Relaxed structures: Cm AlGa3N4(010) [wurtzite (11-20)] on I-42d MgGeP2(100)

1 cell of AlGa3N4(010) on 1 of MgGeP2(100), with [001] along [010]; the film is strained by +4.9% and +3.0% in the plane and −2.0% along its normal. The learned potential PET-MAD placed the film on the substrate, for up to three pairs of terminations. DFT then relaxed up to 6 Å on each side of the interface, with the rest of the substrate held and the rest of the film rigid, and the same atoms of each slab alone.

The interface (12 Al, 36 Ga, 14 Ge, 14 Mg, 48 N and 28 P atoms), relaxed in r2SCAN+rVV10:
152
Lattice="5.7457 0 0 0 10.5878 0 0 0 51.2" pbc="T T F"
P 3.9 5.692 6.717
P 2.239 4.255 6.898
Ge 3.332 2.536 8.154
Ge 0.035 5.057 8.21
Mg 3.176 7.465 8.345
Mg 5.265 0.74 8.566
P 1.728 1.377 9.51
P 1.16 6.672 9.516
P 4.499 3.845 9.708
P 4.306 9.283 9.727
Mg 2.848 5.29 11.017
Ge 2.838 10.586 11.029
Ge 0.003 7.956 11.052
Mg 0.169 2.516 11.181
P 1.436 9.264 12.319
P 4.136 1.323 12.492
P 4.483 6.617 12.492
P 1.436 3.97 12.665
Mg 0 0 13.928
Ge 2.873 2.647 13.928
Ge 0 5.294 13.928
Mg 2.873 7.941 13.928
P 4.309 3.97 15.191
P 1.61 1.323 15.365
P 1.263 6.617 15.365
P 4.309 9.264 15.538
Ge 2.873 0 16.801
Mg 0 2.647 16.801
Mg 2.873 5.294 16.801
Ge 0 7.941 16.801
P 1.436 9.264 18.064
P 4.136 1.323 18.238
P 4.483 6.617 18.238
P 1.436 3.97 18.411
Mg 0 0 19.674
Ge 2.873 2.647 19.674
Ge 0 5.294 19.674
Mg 2.873 7.941 19.674
P 4.309 3.97 20.937
P 1.61 1.323 21.111
P 1.263 6.617 21.111
P 4.334 9.371 21.268
Mg 2.821 5.275 22.422
Ge 5.729 7.997 22.5
Mg 5.411 2.22 22.567
Ge 2.889 10.545 22.649
P 1.128 3.93 23.595
P 4.192 6.832 23.755
P 1.533 9.149 23.866
P 4.26 0.463 24.685
Ge 5.591 5.356 24.759
Mg 1.054 0.494 25.44
Ge 1.953 2.995 25.517
Mg 3.538 8.535 25.458
P 3.892 4.229 26.175
P 1.148 6.62 26.282
Ga 4.393 1.026 27.213
N 0.432 0.163 27.389
N 4.473 3.092 27.412
Ga 0.656 3.748 27.438
N 4.198 8.12 27.377
Ga 0.318 8.745 27.402
Al 4.228 6.241 27.564
N 0.379 5.746 27.662
N 3.3 0.365 28.789
Al 1.431 0.928 28.849
Ga 3.302 8.931 28.876
N 1.503 2.897 28.984
Ga 3.346 3.629 29.003
N 1.439 8.28 28.991
N 3.313 5.622 29.089
Ga 1.465 6.327 29.143
Ga 4.319 0.967 30.431
N 0.494 0.366 30.47
N 4.355 2.951 30.51
Ga 0.482 3.604 30.521
N 4.32 8.239 30.479
Ga 0.441 8.961 30.509
N 0.39 5.606 30.595
Al 4.316 6.286 30.565
N 3.291 0.332 32.01
Al 1.442 0.976 32.03
Ga 3.338 8.923 32.037
N 1.477 2.92 32.066
Ga 3.341 3.628 32.059
N 3.349 5.644 32.086
Ga 1.447 6.281 32.097
N 1.457 8.27 32.054
N 0.491 0.354 33.601
Ga 4.314 0.971 33.601
N 4.334 2.967 33.601
Ga 0.468 3.621 33.602
N 0.405 5.623 33.602
Al 4.311 6.274 33.6
N 4.339 8.224 33.602
Ga 0.466 8.931 33.602
N 3.278 0.33 35.151
Al 1.438 0.98 35.15
N 1.466 2.93 35.151
Ga 3.339 3.637 35.151
N 3.364 5.648 35.15
Ga 1.441 6.265 35.151
N 1.461 8.261 35.151
Ga 3.341 8.915 35.151
N 0.491 0.354 36.7
Ga 4.314 0.971 36.701
N 4.334 2.967 36.701
Ga 0.468 3.621 36.701
N 0.405 5.623 36.701
Al 4.311 6.274 36.7
N 4.339 8.224 36.701
Ga 0.466 8.931 36.701
Al 1.438 0.98 38.25
N 3.364 5.648 38.25
N 3.278 0.33 38.251
N 1.466 2.93 38.251
Ga 3.339 3.637 38.251
Ga 1.441 6.265 38.25
N 1.461 8.261 38.25
Ga 3.341 8.915 38.251
N 0.491 0.354 39.799
Ga 4.314 0.971 39.8
N 4.334 2.967 39.8
Ga 0.468 3.621 39.801
N 0.405 5.623 39.801
Al 4.311 6.274 39.799
N 4.339 8.224 39.8
Ga 0.466 8.931 39.8
N 3.29 0.336 41.347
Al 1.442 0.98 41.319
N 1.455 2.929 41.349
Ga 3.332 3.636 41.325
N 3.367 5.652 41.336
Ga 1.446 6.273 41.319
Ga 3.335 8.921 41.323
N 1.448 8.267 41.357
N 0.48 0.34 42.905
N 4.342 2.958 42.927
N 0.399 5.617 42.919
Al 4.326 6.258 42.929
N 4.336 8.205 42.928
Ga 4.337 0.971 42.953
Ga 0.449 3.616 42.962
Ga 0.438 8.923 42.962
Al 1.653 1.083 44.167
Ga 3.115 3.742 44.2
Ga 1.641 6.393 44.187
Ga 3.131 9.029 44.198
N 3.302 5.569 44.332
N 3.255 0.265 44.375
N 1.499 2.858 44.383
N 1.471 8.213 44.424

The strained slab of Cm AlGa3N4(010) [wurtzite (11-20)] alone (12 Al, 36 Ga and 48 N atoms), relaxed in r2SCAN+rVV10:
96
Lattice="5.7457 0 0 0 10.5878 0 0 0 30.24" pbc="T T F"
N 4.477 2.806 6.622
N 0.548 0.162 6.716
N 0.51 5.444 6.674
N 4.504 8.035 6.665
Ga 0.392 3.618 6.844
Ga 0.376 8.922 6.841
Ga 4.636 0.986 6.854
Al 4.654 6.259 6.872
N 3.4 0.2 8.127
Al 1.579 0.847 8.111
N 1.599 2.795 8.12
Ga 3.444 3.511 8.083
N 3.481 5.516 8.145
Ga 1.592 6.15 8.095
N 1.6 8.132 8.12
Ga 3.454 8.791 8.084
N 0.624 0.239 9.715
Ga 4.45 0.864 9.72
N 4.454 2.857 9.693
Ga 0.594 3.508 9.718
N 0.547 5.51 9.707
Al 4.445 6.154 9.728
N 4.462 8.106 9.701
Ga 0.592 8.815 9.715
N 3.411 0.21 11.247
Al 1.572 0.861 11.247
N 1.6 2.809 11.246
Ga 3.469 3.52 11.241
Ga 1.57 6.157 11.244
N 1.597 8.146 11.246
Ga 3.475 8.798 11.239
N 3.482 5.529 11.254
N 0.622 0.24 12.794
Ga 4.445 0.857 12.794
N 4.465 2.852 12.794
Ga 0.598 3.507 12.795
N 0.536 5.509 12.795
Al 4.442 6.159 12.793
N 4.47 8.109 12.795
Ga 0.597 8.816 12.794
N 3.409 0.215 14.344
Al 1.569 0.865 14.343
N 1.597 2.815 14.344
Ga 3.47 3.523 14.344
N 3.494 5.534 14.343
Ga 1.572 6.151 14.344
N 1.592 8.146 14.344
Ga 3.471 8.8 14.344
N 0.622 0.24 15.893
Ga 4.445 0.857 15.894
N 4.465 2.852 15.894
Ga 0.598 3.507 15.894
N 0.536 5.509 15.894
Al 4.442 6.159 15.893
N 4.47 8.109 15.894
Ga 0.597 8.816 15.894
N 3.409 0.215 17.444
Al 1.569 0.865 17.442
N 1.597 2.815 17.444
Ga 3.47 3.523 17.444
N 3.494 5.534 17.443
Ga 1.572 6.151 17.443
N 1.592 8.146 17.443
Ga 3.471 8.8 17.444
N 0.622 0.24 18.992
Ga 4.445 0.857 18.993
N 4.465 2.852 18.993
Ga 0.598 3.507 18.994
N 0.536 5.509 18.994
Al 4.442 6.159 18.992
N 4.47 8.109 18.993
Ga 0.597 8.816 18.993
N 3.42 0.221 20.54
Al 1.573 0.865 20.511
N 1.586 2.815 20.542
Ga 3.463 3.522 20.518
N 3.498 5.538 20.529
Ga 1.576 6.158 20.512
Ga 3.466 8.807 20.516
N 1.579 8.152 20.55
N 0.61 0.225 22.098
Ga 4.468 0.857 22.146
N 4.472 2.843 22.119
N 0.529 5.502 22.112
Al 4.457 6.144 22.122
N 4.467 8.09 22.121
Ga 0.58 3.502 22.155
Ga 0.568 8.808 22.155
Al 1.783 0.969 23.36
Ga 3.246 3.627 23.393
Ga 1.772 6.279 23.38
Ga 3.261 8.915 23.391
N 3.432 5.454 23.525
N 3.385 0.151 23.568
N 1.629 2.743 23.576
N 1.602 8.098 23.617

The interface (12 Al, 36 Ga, 14 Ge, 14 Mg, 48 N and 28 P atoms), relaxed in r2SCAN+rVV10:
152
Lattice="5.7457 0 0 0 10.5878 0 0 0 51.84" pbc="T T F"
P 0.768 8.489 6.807
P 5 6.987 7.011
Mg 2.767 7.796 8.223
Ge 2.406 3.184 8.497
Mg 0.284 10.153 8.568
Ge 5.506 5.594 8.689
P 4.334 3.839 9.615
P 1.694 1.324 9.762
P 1.367 6.554 10.011
P 4.221 9.187 10.011
Mg 0.039 2.579 11.294
Ge 0.014 7.936 11.32
Ge 2.885 10.585 11.316
Mg 2.969 5.184 11.367
P 1.436 9.264 12.589
P 4.136 1.323 12.762
P 4.483 6.617 12.762
P 1.436 3.97 12.935
Mg 0 0 14.199
Ge 2.873 2.647 14.199
Ge 0 5.294 14.199
Mg 2.873 7.941 14.199
P 4.309 3.97 15.462
P 1.61 1.323 15.635
P 1.263 6.617 15.635
P 4.309 9.264 15.808
Ge 2.873 0 17.072
Mg 0 2.647 17.072
Mg 2.873 5.294 17.072
Ge 0 7.941 17.072
P 1.436 9.264 18.335
P 4.136 1.323 18.508
P 4.483 6.617 18.508
P 1.436 3.97 18.681
Mg 0 0 19.944
Ge 2.873 2.647 19.944
Ge 0 5.294 19.944
Mg 2.873 7.941 19.944
P 4.309 3.97 21.207
P 1.61 1.323 21.381
P 1.263 6.617 21.381
P 4.326 9.237 21.565
Mg 2.737 5.13 22.738
Mg 0.02 2.661 22.819
Ge 2.896 10.58 22.8
Ge 5.718 7.919 22.903
P 4.324 6.403 24.142
P 1.341 9.501 24.165
P 4.112 1.412 24.274
P 1.443 3.925 24.567
Mg 2.782 7.973 25.538
Ge 5.436 5.021 25.736
Ge 2.694 2.438 25.784
Mg 0.038 0.603 25.994
P 4.978 8.747 26.326
P 0.571 7.06 26.583
N 0.361 1.721 27.917
Ga 0.371 3.683 28.014
Al 2.163 1.122 28.11
N 2.175 4.367 28.076
N 2.205 9.871 28.109
Ga 2.314 6.192 28.312
N 0.582 7.072 28.32
Ga 0.478 9.133 28.256
Ga 5.12 1.12 29.524
Ga 3.24 3.71 29.539
N 5.1 4.428 29.541
Ga 3.254 9.09 29.51
N 3.221 1.742 29.565
Al 5.173 6.361 29.634
N 3.391 7.063 29.605
N 5.099 9.742 29.68
Al 2.279 1.087 31.123
N 0.438 1.755 31.093
Ga 0.39 3.745 31.112
N 2.267 4.407 31.133
N 2.26 9.727 31.141
Ga 2.292 6.391 31.178
N 0.384 7.011 31.168
Ga 0.394 9.035 31.179
Ga 5.166 1.103 32.665
N 3.246 1.72 32.667
Ga 3.266 3.728 32.671
N 5.138 4.438 32.669
Al 5.169 6.384 32.696
N 3.337 7.048 32.687
Ga 3.267 9.052 32.673
N 5.139 9.703 32.706
Al 2.3 1.097 34.226
N 0.46 1.747 34.227
Ga 0.397 3.749 34.227
N 2.277 4.404 34.227
Ga 2.297 6.399 34.226
N 0.374 7.016 34.226
Ga 0.399 9.027 34.227
N 2.272 9.735 34.227
Ga 5.17 1.105 35.776
N 3.247 1.722 35.776
Ga 3.272 3.733 35.776
N 5.145 4.441 35.776
Al 5.173 6.391 35.775
N 3.333 7.041 35.777
Ga 3.27 9.043 35.777
N 5.15 9.698 35.776
Al 2.3 1.097 37.325
N 0.46 1.747 37.326
Ga 0.397 3.749 37.326
N 2.277 4.404 37.326
Ga 2.297 6.399 37.326
N 0.374 7.016 37.325
Ga 0.399 9.027 37.326
N 2.272 9.735 37.326
Ga 5.17 1.105 38.876
N 3.247 1.722 38.875
Ga 3.272 3.733 38.876
N 5.145 4.441 38.876
Al 5.173 6.391 38.875
N 3.333 7.041 38.876
Ga 3.27 9.043 38.876
N 5.15 9.698 38.876
Al 2.3 1.097 40.425
N 0.46 1.747 40.426
Ga 0.397 3.749 40.426
N 2.277 4.404 40.425
Ga 2.297 6.399 40.425
N 0.374 7.016 40.425
Ga 0.399 9.027 40.426
N 2.272 9.735 40.426
Ga 5.165 1.098 41.944
Al 5.169 6.391 41.944
Ga 3.276 9.037 41.948
N 3.244 1.718 41.961
Ga 3.279 3.734 41.95
N 5.156 4.441 41.974
N 3.321 7.035 41.972
N 5.162 9.691 41.982
N 0.467 1.754 43.545
N 0.386 7.03 43.53
Al 2.285 1.112 43.554
Ga 0.416 3.754 43.587
N 2.269 4.413 43.552
Ga 2.274 6.399 43.579
Ga 0.428 9.036 43.587
N 2.275 9.753 43.553
Ga 4.97 0.977 44.812
Ga 3.496 3.629 44.825
Al 4.958 6.287 44.792
Ga 3.48 8.929 44.823
N 3.309 1.802 44.957
N 5.112 4.513 45.008
N 3.356 7.105 45
N 5.14 9.746 45.05
